Relaxed structures from a DFT study of interstitial F in amorphous In-Ga-Zn oxide (In:Ga:Zn = 2:1:1)

They can include metastable forms and reference structures, such as a clean host or a free molecule. Learned potentials proposed many of the starting structures, and made any amorphous part.

A periodic cell (FGa18In36O99Zn18, charge -1), relaxed in r2SCAN:
172
Lattice="13.0742 0 0 0 13.0742 0 0 0 13.0742" pbc="T T T"
Zn 1.483 5.017 0.092
O 0.917 3.077 0.168
O 8.425 6.14 0.216
In 3.47 9.283 0.154
F 8.072 0.143 0.547
In 6.425 1.671 0.451
O 3.028 0.46 0.595
O 11.089 1.652 0.618
Zn 7.631 4.448 0.632
O 9.33 9.887 0.55
O 0.156 6.427 0.695
O 5.636 7.571 0.658
Zn 2.765 2.478 0.807
O 8.291 2.662 0.803
Ga 10.661 8.711 0.848
O 2.851 7.452 0.936
O 12.973 12.36 0.888
Zn 1.816 12.088 1.028
O 2.885 4.481 1.335
In 4.358 6.005 1.315
O 6.858 10.961 1.541
O 12.246 9.401 1.565
In 12.521 2.845 1.714
O 11.247 4.517 1.837
O 6.068 4.726 1.752
O 10.297 12.364 1.76
Ga 11.82 6.225 1.901
O 4.05 10.26 1.913
In 9.361 1.161 2.027
Zn 8.56 6.87 2.009
Zn 1.328 7.461 2.039
Zn 8.751 11.137 2.032
In 5.872 9.155 2.059
O 10.44 7.418 2.169
O 5.572 1.31 2.292
In 3.758 0.341 2.731
O 2.437 1.989 2.792
O 7.539 8.26 2.848
In 12.074 12.397 2.751
O 2.228 12.006 2.934
O 1.54 8.943 3.241
O 12.67 1.292 3.308
O 0.625 3.884 3.321
Zn 9.994 4.295 3.327
In 2.774 4.014 3.378
O 8.42 5.391 3.362
O 12.903 6.766 3.385
O 8.165 0.225 3.507
O 10.045 2.414 3.525
Ga 3.212 9.664 3.47
Ga 6.139 4.801 3.566
O 4.227 5.478 3.573
O 4.597 8.431 3.705
In 12.573 9.06 3.704
O 9.229 10.542 3.833
O 12.927 11.185 4.13
In 6.537 1.293 4.189
Ga 8.049 9.242 4.284
Ga 1.139 1.944 4.392
Ga 12.977 5.155 4.479
O 4.69 0.26 4.663
O 6.372 3.321 4.667
O 11.202 4.877 4.826
Ga 1.636 11.776 4.753
O 6.378 6.084 4.917
Ga 8.198 6.223 5.01
O 3.246 10.727 5.026
In 11.171 1.66 5.067
O 2.704 2.944 5.204
In 4.481 6.999 5.201
O 6.751 10.255 5.207
In 8.684 12.062 5.196
O 1.803 0.453 5.312
O 10.731 12.707 5.327
O 8.751 7.917 5.353
Zn 5.482 11.79 5.505
O 11.593 9.252 5.56
O 12.932 2.566 5.706
O 1.221 5.41 5.704
O 7.063 0.124 6.007
Zn 3.567 1.267 5.986
O 2.716 7.968 5.993
In 11.907 11.232 6.228
O 8.404 5.032 6.399
Zn 2.772 4.385 6.471
O 0.879 11.206 6.483
O 10.089 2.358 6.736
In 6.291 4.077 6.681
In 10.4 4.49 6.679
O 4.41 5.373 6.669
Zn 1.387 6.994 6.775
In 3.507 9.663 6.85
In 10.058 8.605 6.881
O 8.921 10.573 6.886
O 4.964 2.35 7.108
O 5.207 8.214 7.092
In 6.816 9.64 7.289
O 5.138 11.125 7.322
O 10.463 6.531 7.41
Zn 6.471 1.04 7.603
In 0.18 2.83 7.746
O 3.206 0.344 7.928
O 7.588 2.668 8.121
O 8.307 8.167 8.146
In 1.386 12.379 8.083
O 2.133 3.572 8.156
O 11.801 4.274 8.166
O 0.052 0.896 8.284
Ga 9.258 1.844 8.291
Zn 8.482 6.186 8.259
O 6.651 5.339 8.396
O 0.514 6.639 8.368
In 5.003 6.563 8.428
O 11.304 11.765 8.366
O 11.498 8.717 8.497
O 2.836 10.605 8.54
Zn 9.367 11.531 8.506
Ga 11.801 6.886 8.623
O 8.567 0.173 8.802
Ga 4.289 12.042 8.784
In 3.769 2.256 8.901
O 5.586 0.323 9.225
O 3.181 6.193 9.313
O 6.656 9.879 9.413
In 1.397 5.118 9.509
O 10.518 2.191 9.65
In 11.763 0.337 9.748
O 9.099 4.996 9.723
Ga 8.241 8.995 9.845
O 0.498 11.533 9.776
O 5.095 3.5 9.949
In 7.273 3.843 9.903
In 11.906 10.184 9.908
Ga 11.312 4.026 10.008
O 9.62 10.235 10.057
O 0.121 3.576 10.154
O 11.649 6.105 10.31
In 7.226 0.161 10.514
O 5.353 7.333 10.451
Zn 5.247 9.336 10.621
In 2.027 10.383 10.612
O 3.662 11.852 10.57
O 2.712 1.868 10.686
Ga 3.417 6.839 11.033
O 8.28 7.635 11.033
O 3.243 8.701 11.148
O 0.25 9.081 11.098
O 7.715 2.082 11.176
O 12.834 0.803 11.437
Zn 0.92 2.3 11.395
O 1.567 6.037 11.442
In 9.742 6.105 11.546
O 7.625 11.468 11.528
O 10.191 0.168 11.583
Ga 4.91 4 11.696
O 10.576 4.074 11.748
In 3.811 0.485 11.755
O 6.692 4.678 11.842
In 12.885 7.192 11.764
O 11.661 11.142 11.913
In 9.666 2.226 12.041
In 9.582 11.186 12.027
In 6.653 6.836 12.077
O 4.125 5.572 12.211
O 5.777 0.039 12.335
O 10.963 7.634 12.449
O 5.271 10.046 12.399
Ga 11.786 0.056 12.744
O 4.619 2.562 12.787
O 1.872 10.614 12.812
Ga 6.383 11.403 12.91
Zn 13.011 10.321 13.057

A periodic cell (FGa18In36O99Zn18, charge -1), relaxed in HSE06:
172
Lattice="13.0742 0 0 0 13.0742 0 0 0 13.0742" pbc="T T T"
Zn 1.479 5.016 0.084
In 3.471 9.289 0.142
O 0.917 3.073 0.177
O 8.426 6.119 0.211
In 6.4 1.638 0.497
O 9.38 9.915 0.526
F 8.053 0.124 0.604
O 3.039 0.457 0.595
O 11.091 1.656 0.615
Zn 7.603 4.439 0.639
O 0.163 6.444 0.684
O 5.653 7.546 0.652
Zn 2.771 2.481 0.812
O 8.262 2.639 0.793
Ga 10.676 8.706 0.824
O 2.875 7.465 0.937
O 12.97 12.358 0.857
Zn 1.824 12.087 1.013
O 2.874 4.5 1.349
In 4.354 5.999 1.3
O 12.263 9.384 1.546
O 6.864 10.919 1.514
In 12.517 2.847 1.718
O 11.278 4.529 1.837
O 6.058 4.738 1.78
O 10.299 12.386 1.827
Ga 11.83 6.24 1.888
O 4.052 10.22 1.914
In 9.362 1.169 2.04
Zn 8.564 6.867 2.013
Zn 1.326 7.486 2.011
Zn 8.763 11.117 2.017
O 10.444 7.422 2.139
In 5.869 9.129 2.051
O 5.556 1.289 2.325
In 12.109 12.426 2.722
In 3.737 0.349 2.759
O 2.451 2.004 2.79
O 7.544 8.275 2.846
O 2.233 12.006 2.922
O 1.537 8.936 3.248
O 12.694 1.297 3.29
O 0.623 3.883 3.333
Zn 10.03 4.31 3.337
In 2.755 4.021 3.378
O 8.462 5.403 3.372
O 12.892 6.777 3.38
O 10.117 2.423 3.49
Ga 3.216 9.64 3.476
O 8.18 0.31 3.561
Ga 6.082 4.797 3.59
O 4.206 5.468 3.591
O 4.6 8.415 3.713
In 12.581 9.08 3.69
O 9.162 10.57 3.847
O 12.919 11.201 4.108
In 6.516 1.3 4.215
Ga 8.021 9.243 4.303
Ga 1.139 1.945 4.389
Ga 12.983 5.176 4.469
O 4.693 0.25 4.678
O 6.356 3.325 4.69
Ga 1.632 11.774 4.743
O 11.225 4.868 4.849
O 6.376 6.094 4.9
Ga 8.194 6.222 5.006
O 3.211 10.702 5.027
In 11.16 1.667 5.071
O 2.695 2.948 5.197
In 4.486 7 5.213
O 6.715 10.21 5.244
In 8.693 12.09 5.2
O 1.827 0.452 5.274
O 8.75 7.916 5.35
O 10.718 12.731 5.381
O 11.584 9.277 5.537
Zn 5.511 11.793 5.535
O 12.931 2.518 5.715
O 1.225 5.42 5.694
O 7.057 0.11 6.018
Zn 3.561 1.268 5.99
O 2.739 7.968 6.02
In 11.896 11.243 6.216
O 8.406 5.051 6.41
Zn 2.772 4.381 6.468
O 0.849 11.255 6.475
O 10.07 2.384 6.72
In 6.281 4.069 6.698
In 10.402 4.506 6.687
O 4.414 5.374 6.666
Zn 1.381 6.998 6.761
In 10.059 8.604 6.866
In 3.523 9.665 6.851
O 8.924 10.573 6.878
O 4.952 2.352 7.128
O 5.207 8.206 7.121
In 6.814 9.625 7.305
O 5.131 11.114 7.339
O 10.48 6.538 7.405
Zn 6.469 1.043 7.617
In 0.184 2.821 7.736
O 3.196 0.346 7.944
O 7.585 2.675 8.118
O 8.32 8.166 8.141
In 1.385 12.37 8.092
O 2.122 3.573 8.156
O 11.805 4.251 8.165
O 0.086 0.906 8.311
Ga 9.255 1.853 8.28
Zn 8.463 6.182 8.25
O 6.624 5.326 8.394
O 0.509 6.642 8.362
In 4.991 6.554 8.431
O 11.311 11.783 8.381
O 11.496 8.73 8.487
O 2.833 10.602 8.529
Zn 9.373 11.536 8.495
Ga 11.8 6.902 8.626
O 8.572 0.183 8.796
Ga 4.28 12.045 8.787
In 3.756 2.259 8.911
O 5.595 0.302 9.231
O 3.182 6.176 9.319
O 6.667 9.852 9.416
In 1.388 5.13 9.498
O 10.535 2.184 9.617
In 11.758 0.357 9.728
O 9.056 5.021 9.736
Ga 8.255 8.982 9.839
O 0.517 11.5 9.765
In 7.264 3.844 9.904
In 11.915 10.192 9.894
O 5.099 3.47 9.965
Ga 11.341 4.01 10.009
O 9.62 10.232 10.048
O 0.138 3.592 10.165
O 11.645 6.103 10.3
In 7.232 0.18 10.508
O 5.348 7.307 10.463
Zn 5.257 9.306 10.622
In 2.034 10.368 10.604
O 3.646 11.855 10.565
O 2.737 1.864 10.707
Ga 3.413 6.825 11.036
O 8.282 7.641 11.045
O 7.75 2.088 11.134
O 3.237 8.689 11.145
O 0.234 9.077 11.101
O 12.827 0.807 11.409
Zn 0.929 2.295 11.393
O 1.552 6.042 11.428
In 9.735 6.093 11.538
O 7.635 11.502 11.525
O 10.186 0.183 11.601
Ga 4.91 3.986 11.704
O 10.561 4.06 11.718
In 3.815 0.465 11.762
O 6.678 4.679 11.843
In 12.878 7.189 11.75
O 11.658 11.157 11.878
In 9.588 11.193 11.994
In 9.656 2.227 12.053
In 6.668 6.824 12.074
O 4.093 5.543 12.209
O 5.778 0.04 12.342
O 10.963 7.607 12.441
O 5.264 10.05 12.386
Ga 11.789 0.075 12.721
O 4.636 2.566 12.816
O 1.879 10.607 12.799
Ga 6.388 11.394 12.897
Zn 13.006 10.328 13.025

A periodic cell (Ga18In36O99Zn18), relaxed in r2SCAN:
171
Lattice="13.0742 0 0 0 13.0742 0 0 0 13.0742" pbc="T T T"
Zn 1.48 5.019 0.05
O 0.895 3.079 0.123
O 8.458 6.049 0.186
In 3.39 9.339 0.159
O 9.321 9.861 0.539
O 3.01 0.451 0.577
In 6.177 1.857 0.566
Zn 7.66 4.369 0.581
O 11.048 1.728 0.666
O 8.187 2.443 0.743
O 0.155 6.43 0.665
O 5.756 7.442 0.727
Zn 2.693 2.461 0.79
Ga 10.657 8.685 0.823
O 2.891 7.465 0.919
O 12.863 12.361 0.895
Zn 1.717 12.15 1.006
O 2.86 4.477 1.317
In 4.369 5.963 1.294
O 12.229 9.402 1.525
O 6.861 11.036 1.538
In 12.537 2.866 1.701
O 6.062 4.495 1.698
O 10.194 12.428 1.682
O 11.234 4.514 1.84
Ga 11.821 6.218 1.875
O 4.056 10.27 1.91
Zn 8.531 6.868 1.955
Zn 1.347 7.439 2.008
In 5.871 9.153 1.995
Zn 8.749 11.101 2.014
In 9.375 1.249 2.085
O 10.425 7.392 2.132
O 5.448 1.345 2.369
In 3.681 0.31 2.765
O 2.366 1.969 2.769
O 7.572 8.316 2.78
In 11.958 12.402 2.774
O 2.167 11.982 2.898
O 1.545 8.933 3.2
O 12.603 1.296 3.304
O 0.616 3.888 3.297
Zn 10.004 4.338 3.347
O 8.382 5.384 3.311
O 8.096 0.221 3.418
In 2.77 4.001 3.36
O 12.903 6.765 3.353
Ga 6.18 4.758 3.514
O 4.26 5.445 3.51
Ga 3.221 9.636 3.462
O 9.937 2.462 3.632
O 4.621 8.425 3.676
In 12.574 9.04 3.665
O 9.248 10.547 3.808
O 12.883 11.165 4.083
In 6.505 1.285 4.214
Ga 8.057 9.244 4.256
Ga 1.118 1.929 4.375
Ga 12.98 5.16 4.461
O 4.668 0.226 4.67
O 6.386 3.31 4.659
Ga 1.598 11.746 4.715
O 11.208 4.899 4.837
O 6.377 6.073 4.852
Ga 8.188 6.216 4.975
O 3.231 10.719 5.004
In 11.167 1.674 5.081
O 2.71 2.918 5.178
In 4.493 6.981 5.158
O 6.775 10.271 5.189
In 8.661 12.059 5.152
O 10.726 12.701 5.213
O 1.783 0.426 5.284
O 8.742 7.909 5.319
O 11.581 9.224 5.52
Zn 5.47 11.762 5.486
O 1.266 5.408 5.641
O 12.937 2.586 5.684
O 7.07 0.12 5.99
Zn 3.562 1.248 5.978
O 2.732 7.965 5.952
In 11.868 11.208 6.171
Zn 2.795 4.37 6.437
O 8.399 5.028 6.365
O 0.844 11.17 6.434
O 4.421 5.375 6.638
In 6.292 4.067 6.66
In 10.387 4.476 6.68
Zn 1.403 6.986 6.729
O 10.126 2.338 6.777
In 3.513 9.652 6.83
O 8.945 10.571 6.849
In 10.053 8.587 6.851
O 4.976 2.334 7.091
O 5.215 8.218 7.066
In 6.821 9.64 7.277
O 5.148 11.111 7.313
O 10.448 6.518 7.402
Zn 6.493 1.039 7.605
In 0.203 2.849 7.718
O 3.239 0.318 7.895
In 1.416 12.36 7.992
O 7.61 2.67 8.089
O 2.155 3.581 8.132
O 8.292 8.164 8.119
O 0.121 0.904 8.218
O 11.797 4.256 8.165
Zn 8.478 6.181 8.23
Ga 9.273 1.832 8.326
O 0.51 6.611 8.306
O 11.298 11.765 8.322
O 6.644 5.343 8.367
In 5.003 6.574 8.403
O 11.494 8.705 8.465
O 2.825 10.621 8.514
Zn 9.355 11.532 8.476
Ga 11.804 6.872 8.595
O 8.552 0.163 8.796
Ga 4.319 12.031 8.777
In 3.76 2.23 8.875
O 5.592 0.33 9.243
O 3.179 6.241 9.291
O 6.644 9.878 9.42
In 1.418 5.133 9.481
In 11.898 0.28 9.684
O 10.563 2.121 9.681
O 9.074 5.014 9.715
O 0.493 11.593 9.734
Ga 8.218 8.967 9.823
O 5.06 3.512 9.902
In 7.258 3.855 9.861
In 11.904 10.178 9.856
Ga 11.375 4.001 10.007
O 9.586 10.225 10.014
O 0.17 3.563 10.128
O 11.676 6.094 10.286
O 5.354 7.339 10.449
In 7.245 0.2 10.526
O 2.671 1.748 10.626
Zn 5.238 9.35 10.642
In 2.013 10.405 10.576
O 3.752 11.786 10.585
Ga 3.415 6.875 11.018
O 8.282 7.64 11.045
O 0.264 9.091 11.028
O 7.773 2.129 11.056
O 3.244 8.739 11.151
Zn 0.914 2.252 11.37
O 1.57 6.058 11.414
O 12.683 0.858 11.47
In 9.759 6.099 11.504
Ga 4.864 4.032 11.631
O 7.601 11.536 11.592
In 3.826 0.453 11.743
O 10.607 4.073 11.722
In 12.891 7.212 11.732
O 10 0.14 11.817
O 6.661 4.636 11.832
O 11.635 11.152 11.82
In 9.69 2.23 11.958
In 9.562 11.104 11.983
In 6.661 6.797 12.056
O 4.108 5.592 12.19
O 10.963 7.649 12.398
O 5.825 0.125 12.452
O 5.289 9.984 12.471
O 4.477 2.594 12.707
Ga 11.653 0.087 12.794
O 1.82 10.672 12.777
Ga 6.321 11.417 12.919
Zn 12.955 10.364 13.026
